Relaxed structures: KSrNb2O6

In KSrNb2O6, one O atom in 18 (site 2 of 2) was replaced by B, S or Se. All runs used one cell of 30 atoms, in which the atoms and the lattice relaxed.

KSrNb2O6 (Cmmm), relaxed in HSEsol:
{"group": "Cmmm", "cell": {"a": 7.948, "b": 7.952, "c": 3.971}, "sites": [["K", "2a", 0, 0, 0], ["Nb", "4f", 0.25, 0.25, 0.5], ["O", "4e", 0.25, 0.25, 0], ["O", "4h", 0.2423, 0.5, 0.5], ["O", "4j", 0, 0.2566, 0.5], ["Sr", "2b", 0, 0.5, 0]]}

B substituting for O (site 2 of 2) in KSrNb2O6 (Cmmm), 1 in 18, relaxed in r2SCAN:
30
Lattice="0.0297 -5.7489 -4.0093 -5.7489 0.0297 -4.0093 5.7245 5.7245 -4.0168" pbc="T T T"
B 1.374 1.374 -9.976
O -1.51 -1.51 -9.937
Sr -2.799 -2.799 -8.065
O 2.926 -0.118 -7.972
K -0.009 -0.009 -7.98
O -0.118 2.926 -7.972
O -1.52 -1.52 -6.109
Nb 2.927 0.04 -6.051
O 1.454 1.454 -6.065
Nb 0.04 2.927 -6.051
Nb -2.768 -5.672 -6.03
O -1.324 -4.315 -6.017
Nb -5.672 -2.768 -6.03
Nb 0.052 -2.847 -6.018
O 1.447 -1.482 -6.001
O -4.315 -1.324 -6.017
Nb -2.847 0.052 -6.018
O -1.482 1.447 -6.001
O 4.217 1.401 -6.031
O 4.077 4.077 -5.974
O 1.401 4.217 -6.031
O -0.075 -2.799 -4.056
O -2.799 -0.075 -4.056
Sr -2.781 -2.781 -3.977
K 0.035 0.035 -4.037
O 2.83 0.019 -4.005
O 0.019 2.83 -4.005
Sr 2.906 2.906 -4.038
O 1.529 1.529 -1.946
K 0.001 0.001 -0.036

B substituting for O (site 2 of 2) in KSrNb2O6 (Cmmm), 1 in 18, relaxed in PBEsol:
30
Lattice="0.0464 -5.7178 -3.9987 -5.7178 0.0464 -3.9987 5.6735 5.6735 -4.0018" pbc="T T T"
B 1.366 1.366 -9.969
O -1.504 -1.504 -9.907
Sr -2.795 -2.795 -8.044
O 2.926 -0.11 -7.96
K -0.01 -0.01 -7.957
O -0.11 2.926 -7.96
O -1.522 -1.522 -6.098
O 1.463 1.463 -6.06
O -1.313 -4.298 -6.012
Nb 0.044 -2.841 -5.995
O 1.45 -1.459 -5.981
O -4.298 -1.313 -6.012
Nb -2.841 0.044 -5.995
Nb 2.9 0.015 -6.019
O -1.459 1.45 -5.981
O 4.225 1.384 -6.012
Nb 0.015 2.9 -6.019
O 4.042 4.042 -5.967
O 1.384 4.225 -6.012
Sr -2.789 -2.789 -3.964
O -0.065 -2.774 -4.04
O -2.774 -0.065 -4.04
K 0.036 0.036 -4.033
O 2.823 0.043 -3.995
O 0.043 2.823 -3.995
Sr 2.859 2.859 -4.002
Nb 0.039 -2.784 -2.005
Nb -2.784 0.039 -2.005
O 1.514 1.514 -1.928
K 0.003 0.003 -0.023

B substituting for O (site 2 of 2) in KSrNb2O6 (Cmmm), 1 in 18, relaxed in HSE06:
30
Lattice="0.0089 -5.7267 -4.0044 -5.7267 0.0089 -4.0044 5.7296 5.7296 -4.021" pbc="T T T"
O -1.511 -1.511 -9.912
B 1.381 1.381 -9.869
Sr -2.791 -2.791 -8.065
K -0.008 -0.008 -7.987
O 2.915 -0.12 -7.945
O -0.12 2.915 -7.945
Nb -2.781 -5.626 -6.066
Nb -5.626 -2.781 -6.066
O -1.512 -1.512 -6.101
Nb 2.925 0.059 -6.083
Nb 0.059 2.925 -6.083
O -1.328 -4.294 -6
Nb 0.055 -2.832 -6.041
O 1.431 -1.483 -5.983
O -4.294 -1.328 -6
Nb -2.832 0.055 -6.041
O -1.483 1.431 -5.983
O 1.436 1.436 -6.036
O 4.186 1.408 -6.033
O 1.408 4.186 -6.033
O 4.085 4.085 -5.936
O -0.085 -2.797 -4.06
O -2.797 -0.085 -4.06
Sr 2.925 2.925 -4.08
Sr -2.753 -2.753 -4.009
K 0.032 0.032 -4.038
O 2.827 0.019 -3.985
O 0.019 2.827 -3.985
O 1.526 1.526 -1.957
K 0.014 0.014 -0.039

B substituting for O (site 2 of 2) in KSrNb2O6 (Cmmm), 1 in 18, relaxed in HSEsol:
30
Lattice="0.021 -5.6758 -3.9828 -5.6758 0.021 -3.9828 5.6628 5.6628 -3.9942" pbc="T T T"
O -1.492 -1.492 -9.846
B 1.363 1.363 -9.767
Sr -2.77 -2.77 -8.029
O 2.893 -0.129 -7.905
K -0.02 -0.02 -7.931
O -0.129 2.893 -7.905
O -1.503 -1.503 -6.078
Nb -2.76 -5.591 -6.035
O -1.301 -4.26 -5.98
Nb -5.591 -2.76 -6.035
Nb 0.049 -2.817 -6.007
O -4.26 -1.301 -5.98
Nb -2.817 0.049 -6.007
Nb 2.89 0.041 -6.049
O 1.424 1.424 -6.015
O 4.158 1.4 -6.008
Nb 0.041 2.89 -6.049
O 1.4 4.158 -6.008
O 1.432 -1.458 -5.933
O -1.458 1.432 -5.933
O 4.047 4.047 -5.883
Sr 2.877 2.877 -4.053
O -0.084 -2.772 -4.041
Sr -2.735 -2.735 -3.972
O -2.772 -0.084 -4.041
K 0.029 0.029 -4.018
O 2.809 0.041 -3.965
O 0.041 2.809 -3.965
O 1.516 1.516 -1.937
K 0.006 0.006 -0.043

S substituting for O (site 2 of 2) in KSrNb2O6 (Cmmm), 1 in 18, relaxed in r2SCAN:
30
Lattice="0.1267 -5.8039 -4.009 -5.8039 0.1267 -4.009 5.6725 5.6725 -4.0023" pbc="T T T"
O -1.448 -1.448 -9.946
Sr -2.743 -2.743 -8.132
O 2.979 -0.184 -7.988
O -0.184 2.979 -7.988
K -0.05 -0.05 -7.94
O -1.538 -1.538 -6.104
O 1.42 1.42 -6.082
O -1.24 -4.404 -6.024
S -4.211 -4.211 -6.039
Nb 0.051 -2.924 -5.995
O 1.518 -1.517 -5.979
O -4.404 -1.24 -6.024
Nb 2.897 -0.047 -6.027
Nb -2.924 0.051 -5.995
O -1.517 1.518 -5.979
O 4.172 1.464 -6.022
Nb -0.047 2.897 -6.027
O 1.464 4.172 -6.022
O 4.199 4.199 -5.98
K 0.032 0.032 -4.07
Sr -2.786 -2.786 -3.956
O -0.091 -2.796 -4.033
O -2.796 -0.091 -4.033
O 2.88 -0.005 -4.001
O -0.005 2.88 -4.001
K 5.648 5.648 -4.023
Sr 2.792 2.792 -3.942
Nb -0.056 -2.76 -2.001
Nb -2.76 -0.056 -2.001
O 1.52 1.52 -1.921

S substituting for O (site 2 of 2) in KSrNb2O6 (Cmmm), 1 in 18, relaxed in PBEsol:
30
Lattice="0.1251 -5.7796 -3.9935 -5.7796 0.1251 -3.9935 5.6504 5.6504 -3.9876" pbc="T T T"
O -1.446 -1.446 -9.912
Sr -2.728 -2.728 -8.108
O 2.96 -0.178 -7.961
O -0.178 2.96 -7.961
K -0.043 -0.043 -7.919
O -1.537 -1.537 -6.084
O 1.42 1.42 -6.057
O -1.231 -4.394 -6.001
S -4.181 -4.181 -6.026
Nb 0.049 -2.911 -5.973
O 1.507 -1.508 -5.954
O -4.394 -1.231 -6.001
Nb -2.911 0.049 -5.973
Nb 2.884 -0.047 -6.003
O -1.508 1.507 -5.954
O 4.167 1.451 -6
Nb -0.047 2.884 -6.003
O 1.451 4.167 -6
O 4.17 4.17 -5.945
K 0.033 0.033 -4.056
O -0.098 -2.782 -4.014
O -2.782 -0.098 -4.014
O 2.869 -0.002 -3.986
O -0.002 2.869 -3.986
K 5.629 5.629 -4.001
Sr -2.775 -2.775 -3.939
Sr 2.779 2.779 -3.926
Nb -0.057 -2.75 -1.992
Nb -2.75 -0.057 -1.992
O 1.518 1.518 -1.91

S substituting for O (site 2 of 2) in KSrNb2O6 (Cmmm), 1 in 18, relaxed in HSE06:
30
Lattice="0.1269 -5.7822 -3.9936 -5.7822 0.1269 -3.9936 5.6512 5.6512 -3.9879" pbc="T T T"
O -1.444 -1.444 -9.911
Sr -2.734 -2.734 -8.101
O 2.966 -0.178 -7.953
O -0.178 2.966 -7.953
K -0.048 -0.048 -7.916
O -1.529 -1.529 -6.078
O 1.415 1.415 -6.053
O -1.233 -4.381 -5.999
S -4.192 -4.192 -6.014
Nb 0.047 -2.915 -5.971
O 1.515 -1.512 -5.96
O -4.381 -1.233 -5.999
Nb -2.915 0.047 -5.971
Nb 2.886 -0.047 -6.007
O -1.512 1.515 -5.96
O 4.157 1.451 -5.998
Nb -0.047 2.886 -6.007
O 1.451 4.157 -5.998
O 4.186 4.186 -5.96
K 0.031 0.031 -4.056
O -0.084 -2.79 -4.024
O -2.79 -0.084 -4.024
O 2.872 -0.011 -3.986
O -0.011 2.872 -3.986
K 5.631 5.631 -4.003
Sr -2.777 -2.777 -3.943
Sr 2.78 2.78 -3.922
Nb -0.055 -2.751 -1.993
Nb -2.751 -0.055 -1.993
O 1.514 1.514 -1.922

S substituting for O (site 2 of 2) in KSrNb2O6 (Cmmm), 1 in 18, relaxed in HSEsol:
30
Lattice="0.1243 -5.7418 -3.9672 -5.7418 0.1243 -3.9672 5.6134 5.6134 -3.9613" pbc="T T T"
O -1.432 -1.432 -9.843
Sr -2.716 -2.716 -8.048
O 2.945 -0.18 -7.902
K -0.047 -0.047 -7.86
O -0.18 2.945 -7.902
O -1.228 -4.352 -5.961
S -4.166 -4.166 -5.976
O -1.519 -1.519 -6.041
O -4.352 -1.228 -5.961
Nb 2.866 -0.046 -5.965
O 1.404 1.404 -6.014
O 4.127 1.447 -5.959
Nb -0.046 2.866 -5.965
O 1.447 4.127 -5.959
Nb 0.048 -2.893 -5.932
O 1.505 -1.502 -5.917
Nb -2.893 0.048 -5.932
O -1.502 1.505 -5.917
O 4.158 4.158 -5.919
O -0.089 -2.769 -3.995
O -2.769 -0.089 -3.995
K 0.031 0.031 -4.026
O 2.852 -0.006 -3.96
O -0.006 2.852 -3.96
K 5.591 5.591 -3.982
Sr -2.757 -2.757 -3.916
Sr 2.763 2.763 -3.899
Nb -0.056 -2.732 -1.98
Nb -2.732 -0.056 -1.98
O 1.504 1.504 -1.906

Se substituting for O (site 2 of 2) in KSrNb2O6 (Cmmm), 1 in 18, relaxed in r2SCAN:
30
Lattice="0.2165 -5.8923 -3.9973 -5.8901 0.2206 -4.0031 5.6612 5.671 -3.991" pbc="T T T"
O -1.526 -1.332 -9.897
Sr -2.749 -2.696 -8.137
O 3.033 -0.265 -7.971
K -0.077 -0.106 -7.878
O -0.298 3.061 -7.949
O -1.49 -1.632 -6.111
O 1.331 1.43 -6.101
O -1.161 -4.469 -6.016
Se -4.241 -4.234 -6.01
Nb 0.003 -2.894 -5.983
O 1.554 -1.574 -5.95
O -4.475 -1.167 -6.009
Nb 3.015 -0.168 -6.015
Nb -3.085 0.212 -5.976
O 4.112 1.473 -6.004
O -1.589 1.611 -5.954
Nb 0.015 2.82 -6.018
O 1.466 4.164 -6.027
O 4.207 4.222 -5.974
K 0.014 0.036 -4.064
O -0.078 -2.825 -4.018
O -2.808 -0.076 -4.049
O 2.903 -0.032 -3.974
O -0.026 2.92 -4.008
K 5.602 5.62 -4.046
Sr -2.744 -2.74 -3.94
Sr 2.821 2.79 -3.927
Nb -0.054 -2.765 -1.989
Nb -2.764 -0.044 -2.006
O 1.562 1.486 -1.893

Se substituting for O (site 2 of 2) in KSrNb2O6 (Cmmm), 1 in 18, relaxed in PBEsol:
30
Lattice="0.1949 -5.8489 -3.9854 -5.848 0.1985 -3.9906 5.6413 5.6489 -3.9786" pbc="T T T"
O -1.5 -1.364 -9.885
Sr -2.717 -2.684 -8.13
O 2.997 -0.237 -7.949
K -0.067 -0.084 -7.87
O -0.266 3.019 -7.933
O -1.512 -1.605 -6.095
O 1.356 1.425 -6.069
O -1.165 -4.449 -5.994
Se -4.203 -4.194 -6.024
Nb 0.002 -2.881 -5.963
O -4.46 -1.168 -5.988
Nb 2.973 -0.143 -5.996
Nb -3.039 0.172 -5.958
O 4.12 1.458 -5.984
Nb 0 2.827 -5.997
Nb 5.575 2.9 -5.96
O 1.451 4.162 -6.004
O 1.531 -1.553 -5.933
O -1.562 1.573 -5.938
O 4.171 4.186 -5.93
K 0.02 0.041 -4.054
O -0.103 -2.795 -4.003
O -2.786 -0.097 -4.028
O 2.886 -0.029 -3.967
O -0.025 2.901 -3.989
K 5.584 5.599 -4.023
Sr -2.745 -2.738 -3.92
Sr 2.796 2.769 -3.909
Nb -2.749 -0.052 -1.996
O 1.553 1.494 -1.886

Se substituting for O (site 2 of 2) in KSrNb2O6 (Cmmm), 1 in 18, relaxed in HSE06:
30
Lattice="0.2351 -5.8863 -3.9787 -5.8844 0.2385 -3.9835 5.6409 5.6492 -3.9762" pbc="T T T"
O -1.541 -1.304 -9.848
Sr -2.741 -2.679 -8.097
O 3.029 -0.273 -7.931
K -0.071 -0.108 -7.855
O -0.305 3.058 -7.906
O -1.461 -1.648 -6.086
O 1.313 1.425 -6.076
O -1.137 -4.459 -5.987
Se -4.216 -4.211 -5.976
Nb 0.005 -2.89 -5.956
O -4.463 -1.143 -5.98
Nb 3.015 -0.18 -5.993
O 4.098 1.456 -5.978
Nb 0.024 2.802 -5.992
O 1.452 4.149 -6.003
O 4.199 4.211 -5.952
O 1.558 -1.578 -5.924
Nb -3.101 0.238 -5.948
O -1.595 1.625 -5.929
O -0.062 -2.828 -4.005
O -2.807 -0.061 -4.04
K 0.008 0.032 -4.046
O 2.9 -0.039 -3.952
O -0.032 2.914 -3.995
K 5.581 5.599 -4.022
Sr -2.722 -2.719 -3.924
Sr 2.832 2.786 -3.909
Nb -0.046 -2.764 -1.979
Nb -2.76 -0.038 -1.998
O 1.565 1.473 -1.887

Se substituting for O (site 2 of 2) in KSrNb2O6 (Cmmm), 1 in 18, relaxed in HSEsol:
30
Lattice="0.1967 -5.814 -3.9597 -5.8134 0.1992 -3.9634 5.6071 5.6126 -3.9533" pbc="T T T"
O -1.495 -1.339 -9.806
Sr -2.705 -2.689 -8.059
O 2.994 -0.251 -7.89
O -0.279 3.016 -7.872
K -0.074 -0.102 -7.801
O -1.167 -4.402 -5.958
O -1.488 -1.588 -6.044
O -4.415 -1.168 -5.95
Nb 2.969 -0.152 -5.959
O 1.326 1.412 -6.034
Nb 0.009 2.801 -5.961
O 1.452 4.116 -5.966
Se -4.204 -4.193 -5.95
Nb 0.01 -2.869 -5.922
O 1.532 -1.545 -5.897
Nb -3.022 0.17 -5.92
O 4.071 1.46 -5.948
O -1.562 1.579 -5.9
O 4.168 4.182 -5.919
O -0.08 -2.79 -3.984
O -2.781 -0.072 -4.007
K 0.019 0.036 -4.024
O -0.031 2.887 -3.968
K 5.554 5.567 -4.011
Sr -2.719 -2.714 -3.904
O 2.871 -0.028 -3.943
Sr 2.788 2.754 -3.884
Nb -0.063 -2.731 -1.971
Nb -2.733 -0.048 -1.985
O 1.537 1.476 -1.888
